Relaxed structures: amorphous Hf87Si13 oxynitride with 7% N

A learned potential made each cell by melting and quenching, and DFT then relaxed it at 0 K.

A cell of the glass, with its volume free (Hf29N4O60Si4), relaxed in r2SCAN+rVV10:
97
Lattice="10.5043 0 0 0 10.5043 0 0 0 10.5043" pbc="T T T"
Hf 6.566 2.372 0.337
Hf 8.655 5.041 0.302
O 2.436 8.603 0.391
O 0.352 6.206 0.497
O 8.907 7.968 0.595
Hf 8.284 10.009 0.557
O 6.924 6.297 0.935
Hf 1.092 4.485 1.005
Si 5.343 5.958 0.965
Hf 4.45 9.058 0.964
O 10.295 10.009 1.036
O 3.469 0.454 1.156
O 8.168 1.425 1.219
O 6.523 9.033 1.323
Hf 0.556 8.069 1.355
O 7.5 3.771 1.644
O 4.415 7.104 1.643
Hf 1.243 0.757 1.697
O 5.468 2.198 2.014
O 0.606 2.721 2.013
O 4.938 4.814 2.025
O 9.672 4.744 2.162
O 2.39 4.531 2.607
Hf 7.625 7.724 2.584
Hf 9.109 2.768 2.664
O 1.418 9.532 2.767
O 9.675 7.285 2.867
O 4.279 9.367 2.918
O 1.888 7.115 2.97
O 8.381 9.627 2.969
Hf 4.338 0.899 3.138
O 2.494 1.637 3.152
Hf 6.181 3.848 3.347
O 10.129 1.051 3.37
Hf 3.566 6.053 3.419
O 7.557 5.684 3.574
Hf 1.68 3.235 4.029
O 6.113 7.762 3.993
O 7.68 2.664 4.117
Si 9.278 10.381 4.07
Hf 9.542 5.697 4.184
O 5.985 0.12 4.252
O 10.309 3.784 4.371
O 5.057 2.457 4.498
Hf 1.83 8.606 4.467
N 5.203 5.132 4.758
O 10.339 9.374 4.869
O 3.132 10.252 4.875
O 3.477 7.483 4.957
Hf 4.918 9.076 5.022
O 2.603 4.878 5.061
O 8.428 7.602 5.11
O 8.53 0.483 5.386
Hf 6.726 6.419 5.513
Hf 6.645 1.418 5.631
O 2.675 2.447 5.635
N 0.466 6.935 5.607
Si 9.784 8.114 5.824
O 8.415 5.157 5.924
Hf 4.348 3.738 6.024
O 4.874 0.448 6.601
Hf 2.702 0.671 6.729
Hf 1.871 5.792 6.715
O 6.289 3.17 6.756
N 5.631 8.202 6.779
O 1.877 9.29 6.832
O 9.373 8.836 7.218
O 0.721 1.11 7.387
O 7.19 0.613 7.464
Hf 9.239 0.556 7.495
O 6.469 5.781 7.487
Hf 7.88 4.229 7.643
O 0.834 4.465 7.585
O 9.206 2.638 7.747
N 3.85 4.878 7.671
O 2.759 7.061 8.026
Hf 4.855 6.821 8.105
O 2.831 2.352 8.175
Hf 5.763 9.866 8.233
Hf 0.723 2.782 8.628
O 3.454 10.377 8.63
Hf 2.176 8.733 8.833
O 8.753 5.881 8.897
Hf 8.984 7.848 9.032
O 7.337 8.941 9.198
Si 3.862 4.345 9.259
O 9.127 0.211 9.372
O 0.366 8.324 9.388
O 4.733 8.341 9.453
O 7.413 3.81 9.654
Hf 3.54 1.452 9.848
O 4.772 3.105 9.843
O 5.655 0.637 10.009
O 2.44 4.214 10.034
O 4.764 5.623 9.968
O 10.15 3.708 10.207
O 1.539 1.537 10.277

A cell of the glass, with its volume free (Hf29N4O60Si4), relaxed in r2SCAN+rVV10:
97
Lattice="10.6324 0 0 0 10.6324 0 0 0 10.6324" pbc="T T T"
O 1.477 0.604 0.002
O 5.156 4.598 0.425
O 1.71 8.357 0.405
O 4.272 10.366 0.378
O 8.608 2.008 0.513
O 3.722 2.258 0.494
O 0.837 3.019 0.529
Hf 7.281 3.602 0.511
O 5.947 7.719 0.491
O 2.115 5.65 0.551
O 9.621 10.447 0.719
N 6.78 10.49 1.169
Si 8.302 0.59 1.371
Si 1.907 7.034 1.42
O 7.917 5.26 1.528
Hf 10.049 8.591 1.637
Hf 5.234 1.242 1.731
Hf 2.04 1.805 1.683
O 8.16 7.97 1.798
Hf 4.033 5.191 2.013
O 6.434 2.911 2.19
O 0.549 7.147 2.299
O 2.734 3.69 2.36
N 3.25 7.042 2.442
Hf 6.155 8.328 2.463
O 1.332 10.554 2.702
O 8.724 1.062 2.908
O 3.593 1.182 2.919
O 5.838 6.396 2.927
O 0.866 2.275 3.386
Hf 7.424 5.208 3.501
O 4.627 9.336 3.465
O 6.1 0.891 3.633
O 9.863 9.366 3.557
O 8.873 3.906 3.982
Hf 2.852 10.226 4.013
Hf 10.476 0.681 4.14
O 4.01 4.916 4.067
O 7.137 8.93 4.15
O 8.755 6.504 4.162
Hf 7.579 2.152 4.332
Hf 2.108 3.657 4.324
N 1.452 5.557 4.42
Hf 2.986 6.755 4.528
O 6.409 3.764 4.72
Hf 8.932 8.343 5.008
O 2.152 8.545 4.986
Hf 10.194 5.321 5.12
Hf 5.744 10.162 5.125
O 1.391 0.384 5.498
O 9.265 1.694 5.455
O 3.932 0.249 5.662
O 3.353 2.977 5.844
O 0.595 3.502 5.753
Hf 4.875 4.343 5.893
O 10.436 7.278 5.941
O 6.736 1.09 6.023
O 6.691 6.004 5.967
O 5.134 8.366 6.052
O 9.749 9.787 6.223
O 3.873 6.046 6.364
Si 6.272 7.44 6.691
O 7.607 8.437 6.705
Hf 1.036 8.93 6.688
O 9.272 4.704 6.784
Hf 2.675 1.353 7.037
Hf 9.98 2.78 7.182
O 7.956 2.913 7.732
N 5.568 3.868 7.744
O 2.2 7.662 7.672
Hf 7.488 4.944 7.754
Hf 6.318 1.836 7.88
O 2.039 10.277 8.017
Hf 8.614 9.724 8.055
O 1.333 2.461 8.214
O 5.89 6.85 8.166
O 4.204 1.615 8.284
Hf 3.74 6.707 8.263
O 9.586 0.852 8.375
O 10.367 8.587 8.444
O 6.69 10.535 8.441
O 8.613 6.596 8.529
O 0.556 5.96 8.767
O 3.108 4.802 8.927
Si 10.085 7.074 9.004
O 9.993 3.478 9.212
O 4.188 8.549 9.206
Hf 4.432 3.364 9.6
Hf 1.208 4.367 9.677
O 7.314 5.001 9.738
O 7.834 8.739 9.67
Hf 2.659 9.728 9.922
O 6.179 2.286 9.992
Hf 5.911 9.471 10.036
Hf 10.401 1.605 10.074
Hf 7.75 6.84 10.613
O 9.814 7.219 10.624

A cell of the glass, with its volume free (Hf30N6O61Si5), relaxed in r2SCAN+rVV10:
102
Lattice="10.9819 0 0 0 10.9819 0 0 0 10.9819" pbc="T T T"
O 0.445 1.278 0.017
Hf 8.002 4.301 0.243
Si 5.52 5.814 0.222
O 6.842 9.54 0.39
O 2.834 3.21 0.54
Hf 2.475 9.527 0.679
O 4.023 8.356 0.774
O 3.077 0.356 0.866
O 6.952 6.21 0.912
N 9.576 6.023 1.175
O 6.273 0.815 1.333
O 4.402 5.789 1.373
N 0.453 9.557 1.356
Hf 1.731 1.646 1.483
O 7.444 3.402 1.808
Hf 10.05 8.067 2.011
Hf 3.179 4.335 2.304
Hf 6.606 10.022 2.467
O 9.881 3.741 2.631
Hf 3.937 7.644 2.594
O 8.154 8.533 2.594
O 4.648 3.173 2.725
Si 9.702 5.346 2.739
O 0.129 0.983 2.808
Hf 6.316 2.188 2.847
O 1.537 3.283 2.781
O 2.432 6.19 2.802
O 2.527 9.044 2.789
O 10.885 6.475 3.169
N 5.644 8.434 3.376
O 5.119 0.417 3.534
O 2.485 0.862 3.462
Hf 1.017 10.253 3.537
O 7.651 0.434 3.616
O 8.407 5.769 3.601
O 10.44 8.953 3.8
Hf 10.891 2.654 3.921
Hf 7.224 7.258 4.078
Si 3.778 0.532 4.412
O 3.17 4.535 4.533
O 6.958 2.888 4.641
O 5.85 5.69 4.607
Hf 1.371 5.999 4.557
O 10.917 4.604 4.751
O 3.547 7.015 5.024
O 3.303 10.113 5.1
Si 4.329 5.562 5.2
Hf 7.713 1.086 5.501
O 9.57 2.133 5.498
O 0.415 10.572 5.465
O 3.928 1.669 5.633
O 0.768 7.478 5.675
O 1.027 2.559 5.844
N 8.136 7.88 5.843
Hf 10.04 8.924 5.816
Hf 6.707 4.17 6.216
O 6.094 10.917 6.176
Hf 2.905 3.263 6.415
O 8.67 4.781 6.442
Hf 3.604 8.703 6.455
N 8.863 10.58 6.459
N 4.568 4.707 6.631
Hf 10.587 4.089 6.689
O 1.556 5.034 6.723
Hf 10.71 0.878 6.896
O 6.652 2.374 7.119
O 5.405 8.17 7.054
Hf 7.142 9.418 7.127
O 1.733 9.088 7.411
O 6.722 5.72 7.634
Hf 8.596 6.566 7.617
Hf 5.183 1.023 7.748
O 3.115 7.096 7.653
O 10.202 8.015 7.653
O 1.57 0.783 7.772
Hf 1.077 6.999 7.786
O 10.345 2.641 8.038
O 3.789 10.385 7.992
O 3.647 2.545 8.143
O 10.465 5.571 8.114
Hf 4.842 6.254 8.181
Si 2.159 10.392 8.294
O 7.676 8.211 8.667
O 6.612 10.742 8.662
O 10.22 0.184 8.767
O 3.821 5.054 9.4
O 5.356 1.631 9.737
O 8.461 6.013 9.686
O 1.018 6.958 9.797
O 1.645 9.956 9.799
Hf 9.895 1.992 9.9
Hf 4.157 3.239 10.002
O 5.583 6.938 10.009
O 7.939 2.486 10.168
Hf 10.404 5.896 10.306
Hf 7 0.577 10.5
Hf 10.551 10.109 10.508
O 10.083 3.925 10.57
Hf 7.521 7.814 10.614
O 5.885 4.29 10.666
O 8.983 0.297 10.949
O 9.503 8.382 10.871

A cell of the glass, with its volume free (Hf29N4O60Si4), relaxed in r2SCAN+rVV10:
97
Lattice="10.5423 0 0 0 10.5423 0 0 0 10.5423" pbc="T T T"
O 8.522 3.762 0
O 3.739 0.506 0.099
N 3.118 5.82 0.189
Hf 9.835 10.218 0.225
Si 4.798 5.608 0.255
O 1.206 7.751 0.286
Hf 7.522 7.775 0.415
Hf 4.32 2.421 0.559
N 8.307 0.943 0.732
Hf 2.431 9.585 0.656
O 6.396 9.657 0.787
O 2.098 3.019 0.983
O 5.254 4.263 1.032
O 0.429 5.083 1.02
O 5.678 6.773 0.989
O 8.964 8.769 1.62
Si 7.071 0.349 1.713
O 0.759 10.158 1.703
Hf 1.827 6.564 1.817
O 3.163 8.101 1.817
Hf 9.227 4.433 1.876
O 5.783 1.352 1.992
O 7.975 5.967 2.019
Si 2.264 3.324 2.567
O 3.76 2.716 2.691
O 3.547 10.391 2.695
O 8.55 2.835 2.797
Hf 6.105 5.946 2.921
O 2.15 4.864 3.04
O 6.234 8.156 3.035
Hf 10.191 9.123 3.16
O 7.608 10.505 3.236
O 0.91 7.556 3.321
Hf 4.294 8.637 3.394
O 4.235 6.548 3.471
Hf 4.577 1.2 3.699
O 1.339 2.654 3.719
O 9.996 4.848 3.832
O 10.019 0.478 3.899
O 5.544 4.419 4.177
Hf 8.392 1.707 4.373
N 9.217 7.918 4.641
O 6.868 6.577 4.749
Hf 7.326 8.738 4.694
O 6.263 1.997 4.771
O 5.453 10.078 4.777
Hf 1.043 1.092 5.041
Hf 1.236 4.541 5.04
O 1.238 9.542 5.039
Hf 8.678 5.675 5.2
O 3.606 8.383 5.239
O 3.203 0.959 5.285
O 7.774 3.785 5.383
Hf 4.149 6.099 5.436
O 2.129 6.329 5.355
O 3.327 4.234 5.481
Si 6.123 3.699 5.567
Hf 0.571 7.66 5.636
O 9.889 2.112 5.731
O 7.856 0.066 5.929
O 10.477 5.696 6.162
Hf 5.945 0.674 6.454
O 1.488 3.007 6.547
Hf 2.82 9.734 6.548
O 5.647 5.007 6.599
O 7.058 8.278 6.693
O 5.296 2.643 6.774
O 1.238 0.526 7.064
O 8.203 5.737 7.216
O 4.569 7.178 7.204
O 9.963 8.527 7.178
Hf 3.362 3.387 7.31
O 1.957 8.079 7.549
O 4.417 10.413 7.601
Hf 10.403 1.992 7.675
Hf 6.495 6.599 7.876
Hf 8.246 9.412 7.905
O 8.554 3.046 7.999
O 2.622 5.111 8.057
O 6.838 0.368 8.303
Hf 3.358 6.922 8.744
O 9.343 0.667 8.822
Hf 9.123 4.861 8.854
O 0.298 3.351 9.038
Hf 0.336 8.022 8.986
O 0.27 5.98 9.054
O 6.5 8.4 9.126
O 5.13 5.778 9.208
O 3.344 3.059 9.349
Hf 7.786 2.014 9.634
O 7.756 6.189 9.632
Hf 5.256 10.114 9.557
N 9.04 8.645 9.668
O 3.769 8.676 9.71
O 1.045 9.926 9.657
O 5.815 1.827 9.911
Hf 1.72 4.414 9.954

A cell of the glass, with its volume free (Hf29N4O62Si5), relaxed in r2SCAN+rVV10:
100
Lattice="10.7978 0 0 0 10.7978 0 0 0 10.7978" pbc="T T T"
O 1.241 6.574 0.089
Hf 4.49 10.631 0.059
O 8.18 4.135 0.211
O 5.596 6.155 0.204
Hf 7.214 1.635 0.734
Hf 2.34 3.252 0.713
O 2.605 9.713 0.687
Hf 1.182 0.391 0.961
O 10.193 10.262 1.102
O 3.332 1.477 1.199
O 6.204 8.182 1.476
O 3.635 7.454 1.578
O 0.854 2.222 1.745
Si 5.197 6.883 1.653
Si 8.736 4.106 1.759
O 10.171 4.857 1.862
O 8.838 2.457 1.981
N 2.36 4.754 1.959
O 4.739 10.412 2.138
O 7.501 0.188 2.214
Hf 0.924 6.164 2.153
O 0.992 8.225 2.447
O 6.308 2.416 2.493
O 5.411 5.947 2.906
Hf 2.901 9.219 2.888
O 1.325 10.721 2.912
Hf 10.098 9.373 3.024
O 4.292 3.43 3.077
N 7.897 4.668 3.095
Hf 4.341 1.388 3.179
Hf 6.475 9.429 3.179
O 8.296 8.679 3.261
O 9.712 0.428 3.803
Hf 7.895 1.583 3.758
Hf 0.471 1.912 3.815
Hf 5.969 4.233 3.772
O 4.657 8.417 3.77
Hf 2.706 4.361 3.98
O 2.023 6.262 4.047
O 10.353 6.571 4.014
O 0.668 3.95 4.178
O 6.077 0.525 4.29
O 2.557 2.203 4.285
Hf 9.558 4.773 4.31
O 3.531 10.748 4.355
O 9.406 2.689 4.736
O 2.233 8.794 4.763
O 6.832 2.957 5.122
O 10.475 9.079 5.097
Hf 0.891 7.403 5.332
O 4.24 4.828 5.379
O 6.362 9.135 5.532
O 0.729 1.115 5.65
Hf 4.011 8.519 5.669
O 8.152 0.698 5.927
Hf 2.752 0.815 6.109
O 8.791 4.774 6.151
Hf 10.035 10.695 6.172
Hf 6.048 0.326 6.365
O 4.608 1.757 6.363
O 2.654 7.117 6.548
O 8.041 7.373 6.535
Hf 8.159 2.8 6.708
O 5.312 7.205 6.806
Si 6.699 8.154 6.812
O 4.251 10.124 6.768
O 10.745 6.786 7.115
Hf 3.948 5.678 7.206
O 1.654 10.24 7.202
O 2.581 2.258 7.616
O 9.814 2.31 7.728
Hf 8.846 6.001 7.724
O 6.675 1.729 7.764
O 1.992 4.707 7.766
O 6.683 9.115 8.125
N 9.939 9.875 8.065
O 5.278 4.471 8.191
Hf 4.79 2.374 8.411
O 7.979 4.101 8.407
Si 0.798 9.819 8.472
Si 2.06 3.325 8.696
Hf 1.094 6.311 8.755
O 10.177 5.301 9.144
O 3.231 6.494 9.078
O 7.313 6.532 9.068
O 1.376 8.402 9.072
O 4.064 0.784 9.243
Hf 9.702 3.236 9.468
O 3.392 3.48 9.695
O 0.718 0.021 9.785
Hf 6.502 4.726 9.811
N 0.905 3.12 9.897
Hf 9.335 10.351 10.006
Hf 6.639 8.209 10.056
O 4.622 8.781 10.05
O 8.82 1.507 10.242
O 5.97 2.788 10.264
Hf 2.863 7.829 10.512
O 8.459 8.69 10.466
O 6.49 10.742 10.628
